Relaxed structures: amorphous Al93Y7 oxynitride with 28% N

A learned potential made each cell by melting and quenching, and DFT then relaxed it at 0 K.

A cell of the glass, with its volume free (Al41N16O42Y3), relaxed in r2SCAN+rVV10:
102
Lattice="10.4937 0 0 0 10.4937 0 0 0 10.4937" pbc="T T T"
Al 9.258 7.257 0.053
N 8.424 1.684 0.214
O 10.336 3.602 0.218
Al 6.547 5.509 0.256
N 6.012 10.456 0.299
O 3.898 4.297 0.76
Al 2.181 7.066 0.76
Al 3.915 2.391 0.933
O 1.376 8.592 0.936
Al 4.285 9.98 0.87
Al 9.995 1.944 1.005
O 9.184 8.724 1.036
O 7.459 4.284 1.119
Al 6.937 1.29 1.171
N 0.664 0.558 1.275
Y 6.931 8.654 1.303
Al 9.178 4.318 1.421
O 5.635 2.535 1.563
O 9.364 6.085 1.649
O 2.239 2.838 1.68
O 5.713 5.87 1.817
O 4.659 8.431 1.797
Al 0.047 9.379 1.925
N 3.671 0.776 1.998
O 2.828 6.243 2.144
Al 2.837 4.403 2.288
Al 6.032 4.126 2.367
Al 1.957 1.248 2.451
O 9.729 2.985 2.545
Al 4.446 6.861 2.579
N 7.159 0.67 2.923
O 4.362 4.007 3.33
Al 8.773 6.666 3.267
O 7.778 8.199 3.448
O 1.512 4.405 3.553
Y 5.139 1.539 3.708
O 6.945 3.384 3.698
N 0.002 9.183 3.686
Al 0.272 3.148 4.09
O 7.536 5.816 4.125
Al 7.674 9.867 4.121
Al 7.959 1.929 4.233
N 1.238 1.524 4.252
O 10.179 6.255 4.258
O 4.602 6.463 4.288
Al 0.072 0.125 4.765
O 8.856 0.501 4.881
Al 1.304 5.557 4.852
O 1.825 7.297 4.893
Al 0.181 7.871 4.857
O 9.134 3.169 5.029
Al 4.294 4.707 5.02
O 3.801 0.33 5.101
Al 7.537 4.393 5.117
O 6.311 9.522 5.222
Y 6.321 7.296 5.426
O 6.637 1.809 5.498
Al 2.618 1.524 5.582
O 3.513 3.098 5.636
O 0.773 4.059 5.946
O 5.802 4.689 6.002
O 2.899 5.43 6.01
Al 2.94 7.298 6.227
Al 4.807 9.825 6.159
O 9.895 7.693 6.429
O 0.431 10.144 6.45
N 4.421 8.149 6.746
N 8.225 4.864 6.797
Al 2.355 3.763 6.926
Al 9.7 3.8 6.883
Al 6.501 1.377 7.132
N 2.154 1.779 7.401
O 7.338 7.223 7.386
Al 9.03 6.484 7.518
Al 6.628 4.44 7.631
N 5.02 0.447 7.653
Al 0.547 0.934 7.682
N 1.947 7.833 7.735
Al 0.264 8.665 7.747
O 9.755 2.203 7.858
O 6.971 2.766 8.147
O 7.57 0.319 8.188
O 10.242 5.049 8.188
Al 3.535 1.093 8.552
N 2.408 4.569 8.628
Al 3.653 8.487 8.608
Al 2.027 6.403 8.803
Al 6.368 7.077 8.806
Al 8.313 1.777 8.942
O 9.74 7.593 8.87
O 0.417 10.152 8.928
Al 6.093 10.147 9.011
N 5.671 5.233 9.056
O 5.435 8.501 9.126
Al 4.047 4.287 9.514
Al 0.718 4.495 9.534
O 4.03 2.435 9.609
N 3.193 10.076 9.702
O 3.293 7.121 9.868
O 0.985 6.102 10.325
N 7.457 6.986 10.291
Al 1.471 10.064 10.356

A cell of the glass, with its volume free (Al41N16O42Y3), relaxed in r2SCAN+rVV10:
102
Lattice="10.3494 0 0 0 10.3494 0 0 0 10.3494" pbc="T T T"
O 3.951 3.034 0.071
O 1.444 3.571 0.123
Al 4.341 7.638 0.075
Al 2.921 4.617 0.162
Al 5.993 5.022 0.2
Al 7.499 7.845 0.18
O 7.735 0.684 0.38
O 0.122 1.264 0.389
O 0.8 8.686 0.373
O 5.868 8.579 0.522
O 4.473 5.883 0.587
Al 0.267 7.022 0.847
O 5.302 0.73 0.883
O 8.921 7.576 1.146
Al 5.198 2.493 1.231
O 9.991 4.961 1.349
N 6.451 3.863 1.518
N 3.429 8.158 1.603
N 2.67 0.499 1.708
Al 8.42 3.856 1.687
O 2.507 5.142 1.828
Al 1.731 9.227 1.941
Al 4.3 9.862 1.892
Al 7.856 0.821 2.178
Al 0.161 1.335 2.155
Al 1.029 4.347 2.395
Al 3.641 6.424 2.447
N 8.999 2.287 2.51
O 0.766 7.505 2.563
O 7.77 9.459 2.572
Al 9.308 8.577 2.661
O 4.418 2.517 2.774
O 1.335 2.556 3.018
N 0.119 10.038 2.979
Al 2.925 1.67 3.076
Al 6.281 4.651 3.241
O 5.259 6.105 3.321
N 8.098 4.738 3.366
O 5.009 10.161 3.485
O 7.02 1.347 3.632
O 2.52 9.275 3.947
Al 7.995 2.907 4.112
N 0.576 4.818 4.103
Al 9.332 5.793 4.087
O 8.848 7.571 4.085
Al 1.715 7.743 4.122
Al 5.381 1.755 4.286
N 2.911 6.424 4.28
N 6.136 3.458 4.648
O 3.562 1.413 4.748
Y 6.985 9.414 4.677
Al 0.625 2.976 4.834
Al 4.59 6.69 4.933
Al 3.936 9.778 4.923
Al 0.297 10.074 4.883
Al 1.977 5.186 5.307
O 5.029 8.335 5.334
O 0.637 8.351 5.329
O 1.015 1.235 5.545
N 9.224 2.912 5.584
O 2.145 3.455 5.718
O 5.92 0.663 5.79
O 9.429 6.002 5.899
Al 9.412 7.797 5.928
N 9.014 10.079 5.928
Al 5.777 4.17 6.235
Al 2.652 1.67 6.326
N 4.806 5.717 6.478
O 3.291 10.178 6.545
Al 9.029 1.401 6.646
Al 9.003 4.466 6.581
O 7.694 8.064 6.568
O 1.813 6.047 6.939
O 7.295 4.676 7.097
O 5.158 2.79 7.16
Al 6.114 1.308 7.385
Al 3.446 6.206 7.685
Y 6.371 6.899 7.727
Al 8.705 9.225 7.747
N 10.077 7.959 7.913
N 7.833 1.846 8.041
O 2.906 2.158 8.043
Al 0.337 6.226 8.033
Al 3.772 9.501 8.076
N 9.674 4.613 8.248
O 5.295 0.176 8.553
O 9.796 0.161 8.575
Al 4.237 3.292 8.587
N 4.188 7.716 8.557
Al 7.746 3.67 8.651
O 3.383 4.85 8.797
O 2.286 9.871 8.948
Al 0.672 9.17 9.015
O 7.507 8.95 9.089
O 6.014 3.925 9.185
Al 8.991 1.39 9.702
O 0.884 6.086 9.797
Al 10.312 4.377 9.949
O 7.012 6.295 9.863
Y 2.184 1.466 10.03
Al 6.314 10.167 10.019
O 8.723 3.281 10.203

A cell of the glass, with its volume free (Al39N16O39Y3), relaxed in r2SCAN+rVV10:
97
Lattice="10.3582 0 0 0 10.3582 0 0 0 10.3582" pbc="T T T"
O 5.757 1.887 0.248
O 2.27 6.778 0.407
Al 8.137 7.064 0.386
O 0.848 9.584 0.423
Al 4.905 3.261 0.825
Al 5.39 0.363 0.915
O 6.201 4.481 1.13
N 9.811 7.53 1.072
N 3.69 9.859 1.099
Al 9.608 9.402 1.184
O 9.708 1.899 1.284
Al 7.746 3.665 1.27
Al 5.629 6.161 1.254
O 1.901 2.559 1.657
O 9.175 4.617 1.774
N 7.025 7.154 1.805
Al 0.356 3.497 1.908
Al 2.562 6.371 2.11
Al 9.978 6.126 2.347
O 4.292 5.857 2.432
O 6.073 0.272 2.539
O 4.463 2.538 2.496
O 7.435 2.558 2.639
O 9.207 10.089 2.699
N 1.241 5.282 2.754
Al 8.954 1.544 2.85
Al 3.135 9.57 2.856
Al 2.769 2.164 3.097
O 2.371 7.89 3.076
Al 5.9 2.007 3.489
O 10.216 2.729 3.477
Al 7.439 7.174 3.575
N 2.388 0.546 3.835
O 9.182 6.677 3.833
Al 4.964 5.234 4.019
O 4.441 8.834 3.989
Al 5.928 9.78 4.085
O 2.603 3.356 4.415
Al 2.018 4.987 4.426
Al 8.959 9.75 4.43
O 6.507 5.954 4.457
O 8.534 1.166 4.596
N 7.393 8.742 4.62
O 5.455 3.621 4.711
Al 3.226 7.734 4.673
N 5.603 0.957 5.049
Al 9.576 2.655 5.086
N 3.616 5.953 5.058
Al 1.278 0.34 5.313
O 8.964 4.295 5.333
O 0.066 9.407 5.267
Al 9.58 5.928 5.375
O 0.935 5.589 5.711
Y 3.816 2.422 6.051
N 0.19 1.656 6.209
Y 6.983 4.385 6.155
O 2.641 8.368 6.204
Al 7.256 8.345 6.451
Al 6.534 1.151 6.619
O 8.548 6.826 6.583
O 2.454 0.717 6.72
Al 4.302 6.354 6.786
O 7.782 2.4 6.852
N 5.499 7.881 7.048
Al 9.05 1.091 7.134
Al 1.452 4.961 7.346
Y 4.199 9.811 7.309
N 7.664 10.103 7.305
O 2.112 3.355 7.427
O 5.085 1.447 7.573
O 5.646 5.37 7.59
Al 1.298 1.773 7.729
Al 2.027 7.838 7.783
N 2.78 6.135 7.929
O 10.143 5.035 7.979
Al 9.178 6.704 8.298
O 9.987 1.42 8.633
Al 6.076 6.895 8.56
O 0.392 7.634 8.572
N 7.694 7.743 9.01
N 2.883 8.976 8.979
Al 7.367 9.527 9.08
O 2.127 1.51 9.409
Al 9.554 4.267 9.484
Al 3.413 5.757 9.648
O 8.595 5.673 9.728
O 5.725 9.629 9.8
O 8.275 3.104 9.952
N 4.916 6.836 10.031
Al 9.069 1.527 10.102
Al 4.277 8.568 10.167
Al 2.341 10.306 10.19
Al 2.191 3.044 10.333
O 0.643 3.893 10.344
N 3.604 4.113 10.293
Al 0.908 7.829 10.303
O 8.463 10.215 10.334

A cell of the glass, with its volume free (Al41N16O42Y3), relaxed in r2SCAN+rVV10:
102
Lattice="10.4484 0 0 0 10.4484 0 0 0 10.4484" pbc="T T T"
O 0.36 9.205 0.113
O 8.256 2.69 0.225
O 6.36 7.868 0.386
N 1.888 6.532 0.516
Al 8.186 0.926 0.64
Al 9.416 8.131 0.58
O 3.608 0.867 0.738
O 6.442 0.612 0.962
N 0.177 4.289 0.98
Al 8.757 4.766 1.014
Al 0.185 2.499 1.107
O 6.719 5.015 1.084
Al 3.196 2.552 1.224
O 4.403 6.272 1.323
Al 6.661 9.324 1.405
Y 1.637 10.344 1.397
O 4.92 2.982 1.513
N 8.446 9.431 1.51
Al 6.07 6.577 1.626
N 9.364 6.58 1.663
O 9.576 1.24 1.828
Al 0.671 5.866 1.798
O 1.718 2.175 2.131
Al 2.935 6.981 2.13
Al 5.18 1.019 2.191
Al 6.426 3.722 2.394
O 5.236 9.575 2.433
O 8.282 3.919 2.594
O 1.975 8.487 2.596
Al 9.297 10.25 2.991
N 1.99 5.668 3.164
Al 8.556 7.195 3.201
N 6.676 7.322 3.188
O 6.496 2.134 3.282
O 0.625 0.061 3.507
N 4.042 1.275 3.647
Al 5.281 8.421 3.736
O 4.016 7.197 3.773
O 9.628 8.51 3.775
N 5.407 4.604 3.851
Al 0.934 8.811 4.028
Al 8.969 4.18 4.156
Al 3.672 5.427 4.159
O 8.205 0.283 4.36
Al 4.831 2.867 4.375
Y 1.935 1.642 4.475
N 8.354 5.839 4.537
Al 6.497 5.94 4.553
O 0.188 4.064 4.824
Al 1.231 5.458 4.773
Al 7.322 1.793 4.864
O 3.17 3.509 4.886
Al 4.703 0.492 5.263
N 5.796 9.363 5.264
O 8.558 2.94 5.355
O 0.416 6.792 5.554
O 1.623 8.955 5.6
Al 7.665 9.533 5.568
N 5.724 2.022 5.806
O 3.149 0.536 6.048
N 2.739 5.671 6.021
Al 9.134 6.623 5.962
O 5.654 6.401 6.151
O 8.271 8.084 6.259
Al 1.953 7.373 6.465
Al 9.919 3.506 6.599
Al 2.562 3.789 6.597
Al 5.427 8.157 6.6
O 3.716 8.251 6.747
O 7.677 0.262 6.919
N 1.156 2.666 6.944
O 9.309 5.249 7.098
Al 2.562 9.639 7.054
Al 4.284 5.697 7.167
O 4.103 3.862 7.504
Al 5.378 2.49 7.575
O 0.007 0.062 7.939
O 9.027 2.611 7.949
Al 8.935 0.864 7.978
N 1.637 8.113 8.111
O 6.112 8.648 8.186
Al 1.175 1.476 8.405
Al 6.619 10.348 8.374
O 2.485 0.299 8.537
N 5.205 0.949 8.546
O 6.363 3.589 8.606
O 0.958 5.218 8.665
Al 9.79 5.886 8.711
Al 0.215 8.916 8.82
N 4.268 6.394 8.865
Al 8.008 3.467 9.139
O 9.458 7.599 9.218
O 8.075 0.262 9.382
Al 3.922 0.207 9.546
Al 2.644 7.368 9.48
Al 5.214 7.838 9.489
O 8.591 5.039 9.66
O 3.82 8.861 9.937
O 0.774 1.707 10.092
Y 4.902 4.555 10.098
Al 1.537 4.798 10.227
O 2.907 3.691 10.369

A cell of the glass, with its volume free (Al41N16O42Y3), relaxed in r2SCAN+rVV10:
102
Lattice="10.4564 0 0 0 10.4564 0 0 0 10.4564" pbc="T T T"
O 1.586 2.728 0.177
N 4.989 6.536 0.42
O 7.995 7.451 0.543
O 8.607 3.045 0.632
O 0.696 8.121 0.681
Al 5.74 4.956 0.947
Al 3.278 5.886 1.011
Al 8.871 1.208 1.104
O 6.435 9.416 1.306
N 3.486 9.014 1.368
O 4.07 4.337 1.548
Y 9.167 5.625 1.539
Al 5.127 8.085 1.509
O 9.36 9.878 1.499
Al 1.568 2.353 1.914
Al 1.875 8.25 1.915
Al 8.207 8.529 1.887
O 0.032 1.542 2.199
N 3.274 1.705 2.166
N 7.03 4.949 2.152
Al 7.7 3.261 2.276
O 2.388 6.595 2.429
N 7.593 1.466 2.559
Al 3.314 10.42 2.628
O 9.249 7.312 2.856
Al 10.382 10.382 2.945
Al 3.787 3.356 3.129
O 9.2 3.82 3.114
Al 6.613 10.44 3.149
O 1.862 3.56 3.16
O 5.249 7.396 3.178
N 1.527 9.548 3.271
O 7.683 9.046 3.527
O 4.81 10.059 3.56
O 5.453 3.043 3.785
Al 9.365 2.394 4.114
Y 6.016 5.444 4.147
O 3.846 4.918 4.175
Al 2.69 6.21 4.189
O 9.528 0.529 4.369
Al 8.691 7.766 4.496
Al 4.71 8.501 4.456
Al 1.527 3.588 4.885
Al 6.27 2.18 5.004
O 1.37 5.335 5.02
Al 1.418 8.782 5.013
O 6.633 0.426 5.098
N 3.041 7.82 5.1
O 7.975 2.509 5.379
N 7.445 6.758 5.358
N 0.045 2.764 5.545
N 10.364 7.676 5.51
Al 8.333 0.451 5.67
O 2.595 2.31 5.651
Al 0.141 5.954 6.107
Al 1.006 1.406 6.237
N 5.378 8.688 6.161
O 8.355 9.195 6.214
O 6.125 4.595 6.383
N 0.944 10.027 6.371
O 5.351 1.923 6.515
Al 6.983 8.048 6.607
Al 7.514 5.633 6.808
Al 5.497 10.434 6.817
Al 9.057 3.025 6.9
N 9.192 4.964 6.864
Al 3.754 8.133 6.874
Al 10.011 8.881 6.909
Al 3.502 1.846 7.132
O 9.021 1.095 7.221
N 3.756 0.014 7.377
Al 5.711 3.376 7.545
O 1.079 5.746 7.674
O 1.677 1.578 7.938
O 2.248 8.201 7.947
Al 2.081 10.029 7.858
O 4.118 6.648 7.951
O 7.389 3.062 8.117
O 4.096 3.128 8.249
N 7.067 6.959 8.192
O 6.753 10.24 8.171
O 10.077 3.195 8.548
Al 10.157 4.931 8.451
Al 2.401 6.508 8.545
Al 8.523 0.161 8.657
N 9.475 8.905 8.753
Al 5.404 7.094 9.122
Al 0.661 2.048 9.327
Al 8.523 7.32 9.343
O 5.016 8.798 9.518
O 9.454 5.834 9.729
O 1.881 10.094 9.666
Al 7.428 2.771 9.828
O 9.998 0.78 9.913
Al 6.131 10.197 9.975
O 7.563 0.931 10.123
O 2.314 5.737 10.077
Al 3.575 9.733 10.146
O 4.668 0.701 10.187
Al 0.191 9.458 10.171
O 5.947 3.595 10.272
Y 3.851 2.649 10.438

A cell of the glass, with its volume free (Al39N16O39Y3), relaxed in r2SCAN+rVV10:
97
Lattice="10.2655 0 0 0 10.2655 0 0 0 10.2655" pbc="T T T"
O 2.722 5.952 0.037
Al 3.199 7.984 0.013
Al 8.418 2.198 0.096
O 7.016 3.457 0.093
O 10.126 6.069 0.097
O 7.324 6.228 0.054
Al 4.81 0.515 0.152
Al 8.61 5.03 0.326
Al 1.162 3.079 0.708
Al 0.111 7.69 0.818
O 2.402 1.846 0.909
O 10.096 1.765 0.893
O 9.67 9.299 0.855
Al 5.53 3.378 1.143
O 4.934 5.079 1.258
O 6.126 7.985 1.292
O 7.771 1.07 1.428
Al 6.285 6.244 1.472
Al 3.234 5.725 1.738
Al 9.337 0.392 1.849
N 3.423 7.661 1.925
O 1.618 4.43 2.013
N 8.918 4.487 2.04
N 4.879 0.292 2.071
Al 3.177 1.1 2.311
Al 4.906 8.703 2.335
Al 6.485 1.071 2.598
Al 0.133 5.374 2.585
N 0.465 7.243 2.592
N 1.846 10.184 2.75
N 6.186 2.894 2.855
Al 1.975 8.358 2.885
Al 7.541 4.176 3.141
O 6.766 5.853 3.148
O 3.482 2.605 3.282
O 3.397 5.386 3.516
O 9.49 0.368 3.616
Al 2.315 3.862 3.839
Al 0.9 0.926 3.967
O 6.908 0.163 4.086
N 5.317 8.143 4.083
N 0.864 2.742 4.2
Al 4.95 2.711 4.253
Al 3.896 6.898 4.386
Al 6.938 7.133 4.407
Al 10.255 7.256 4.445
O 0.081 5.406 4.492
O 2.231 7.648 4.57
N 8.551 7.995 4.704
O 8.061 3.875 4.808
Al 8.424 9.819 4.781
Al 9.815 3.664 5.031
Al 5.507 9.772 5.004
O 4.709 1.177 5.187
O 5.387 3.923 5.471
O 1.326 0.386 5.568
O 2.755 3.972 5.639
O 7.02 6.216 5.949
Al 6.944 4.481 6.038
N 4.058 6.579 6.197
O 0.493 7.864 6.29
Al 4.104 4.748 6.444
Al 2.233 7.111 6.456
O 8.411 10.259 6.51
Y 1.676 2.368 6.617
N 9.743 2.796 6.734
Al 1.263 9.468 6.8
N 5.518 9.53 6.83
Al 4.745 0.964 6.995
Y 8.647 7.286 7.068
O 2.766 8.699 7.188
Al 4.485 8.1 7.347
Al 9.334 1.15 7.463
O 6.149 1.68 7.727
O 7.325 4.081 7.692
O 3.33 1.581 7.822
O 9.819 5.549 7.82
Al 9.087 3.967 7.934
O 2.185 6.071 7.895
O 0.558 0.285 8.003
Al 6.991 10.217 8.105
N 4.475 4.249 8.207
O 7.616 8.438 8.49
Al 6.022 3.189 8.727
O 8.338 1.134 8.909
Al 3.782 5.811 8.873
Al 3.371 2.918 9.104
Al 1.033 5.385 9.068
N 4.665 7.424 9.084
N 1.646 3.59 9.249
O 9.267 3.658 9.636
O 6.079 9.891 9.642
Al 6.369 8.065 9.733
Y 1.296 0.127 10.134
N 4.794 2.333 10.117
O 1.442 8.205 10.053
O 3.403 9.777 10.118
